Relaxed structures: CuZn(110) on ZrN(110) (rock salt structure)

The metal film is strained to fit the substrate, and the learned potential PET-MAD placed it. DFT then relaxed the substrate's upper half and the film's two nearest planes, with the rest of the film rigid.

The interface (16 Cu, 18 N, 16 Zn and 18 Zr atoms), relaxed in r2SCAN+rVV10:
68
Lattice="3.2365 4.5771 0 -6.4731 4.5771 0 0 0 27.777" pbc="T T F"
Zr -1.617 2.29 5.529
Zr 1.619 2.29 5.529
N -4.854 4.578 5.5
N -1.617 4.578 5.5
N 1.619 4.578 5.5
Zr -1.617 6.867 5.529
Zr 0.001 0.001 6.931
Zr -3.235 4.578 6.931
Zr 0.001 4.578 6.931
N -3.236 2.29 6.994
N 0.001 2.29 6.994
N -3.236 6.867 6.994
Zr -1.618 2.289 8.633
Zr 1.618 2.289 8.633
N -4.855 4.577 8.634
N -1.618 4.577 8.634
N 1.618 4.577 8.634
Zr -1.618 6.866 8.633
N -3.239 6.866 10.248
N -3.23 2.288 10.259
N -0.009 2.291 10.259
Zr -3.236 4.579 10.288
Zr -0.003 4.578 10.295
Zr 3.23 4.578 10.29
Zr 1.613 2.293 11.919
N -4.861 4.579 11.923
N -1.625 4.574 11.931
N 1.616 4.582 11.933
Zr -1.624 6.867 11.919
Zr -1.625 2.29 11.963
N -3.238 6.867 13.327
N 0.006 2.3 13.361
N -0.017 6.853 13.364
Zr -3.254 4.604 13.487
Zr -0.009 4.581 13.496
Zr -3.234 9.135 13.495
Cu 0.782 2.316 15.244
Cu -0.692 6.864 15.292
Zn -3.199 6.857 15.604
Zn -4.847 4.584 15.94
Zn -1.566 2.276 15.987
Cu 2.362 4.501 16.043
Cu -2.339 4.61 16.026
Zn 0.013 4.572 16.233
Zn 0.117 1.216 17.926
Zn -3.34 3.351 17.915
Zn -1.524 5.8 18.043
Zn 1.534 3.345 18.061
Cu -3.925 5.696 18.064
Cu -2.535 8.025 18.06
Cu -0.931 3.443 18.196
Cu 0.943 5.706 18.192
Zn -1.626 2.292 20.208
Cu 0.802 2.292 20.208
Zn -4.862 4.58 20.208
Cu -2.435 4.58 20.208
Zn -0.008 4.58 20.208
Cu 2.42 4.58 20.208
Zn -3.244 6.869 20.208
Cu -0.817 6.869 20.208
Zn -0.008 1.147 22.263
Zn -3.244 3.436 22.263
Cu -0.817 3.436 22.263
Zn 1.611 3.436 22.263
Cu -4.053 5.725 22.263
Zn -1.626 5.725 22.263
Cu 0.801 5.725 22.263
Cu -2.435 8.013 22.263

The substrate's slab alone (18 N and 18 Zr atoms), relaxed in r2SCAN+rVV10:
36
Lattice="3.2365 4.5771 0 -6.4731 4.5771 0 0 0 27.777" pbc="T T F"
Zr -1.617 2.29 5.529
Zr 1.619 2.29 5.529
N -4.854 4.578 5.5
N -1.617 4.578 5.5
N 1.619 4.578 5.5
Zr -1.617 6.867 5.529
Zr 0.001 0.001 6.931
Zr -3.235 4.578 6.931
Zr 0.001 4.578 6.931
N -3.236 2.29 6.994
N 0.001 2.29 6.994
N -3.236 6.867 6.994
Zr -1.618 2.289 8.633
Zr 1.618 2.289 8.633
N -4.855 4.577 8.634
N -1.618 4.577 8.634
N 1.618 4.577 8.634
Zr -1.618 6.866 8.633
N -3.236 2.289 10.249
N 0.001 2.289 10.249
N -3.236 6.866 10.249
Zr 0.001 0 10.292
Zr -3.236 4.577 10.292
Zr 0.001 4.577 10.292
N -4.855 4.577 11.918
N -1.618 4.577 11.918
N 1.618 4.577 11.918
Zr -1.618 2.288 11.965
Zr 1.618 2.288 11.965
Zr -1.618 6.865 11.965
Zr 0 0 13.375
N -3.236 2.289 13.401
N 0 2.289 13.401
Zr -3.236 4.577 13.375
Zr 0 4.577 13.375
N -3.236 6.866 13.401

The strained film alone (16 Cu and 16 Zn atoms), relaxed in r2SCAN+rVV10:
32
Lattice="3.2365 4.5771 0 -6.4731 4.5771 0 0 0 27.777" pbc="T T F"
Zn -1.523 2.989 15.222
Zn -4.759 5.278 15.222
Zn 0.095 5.278 15.222
Zn -3.141 7.566 15.222
Cu -0.713 0.7 15.547
Cu -3.95 2.988 15.547
Cu 0.905 2.988 15.547
Cu -2.331 5.277 15.547
Cu -2.332 1.843 17.5
Cu -5.568 4.132 17.5
Cu -0.713 4.132 17.5
Cu -3.95 6.42 17.5
Zn 0.095 1.844 17.616
Zn -3.141 4.132 17.616
Zn 1.713 4.132 17.616
Zn -1.523 6.421 17.616
Cu -0.713 0.699 19.685
Cu -3.949 2.987 19.685
Zn -1.522 2.987 19.685
Cu 0.905 2.987 19.685
Zn -4.759 5.276 19.685
Cu -2.331 5.276 19.685
Zn 0.096 5.276 19.685
Zn -3.14 7.564 19.685
Cu -2.331 1.843 21.74
Zn 0.096 1.843 21.74
Cu -5.568 4.131 21.74
Zn -3.14 4.131 21.74
Cu -0.713 4.131 21.74
Zn 1.715 4.131 21.74
Cu -3.949 6.42 21.74
Zn -1.522 6.42 21.74
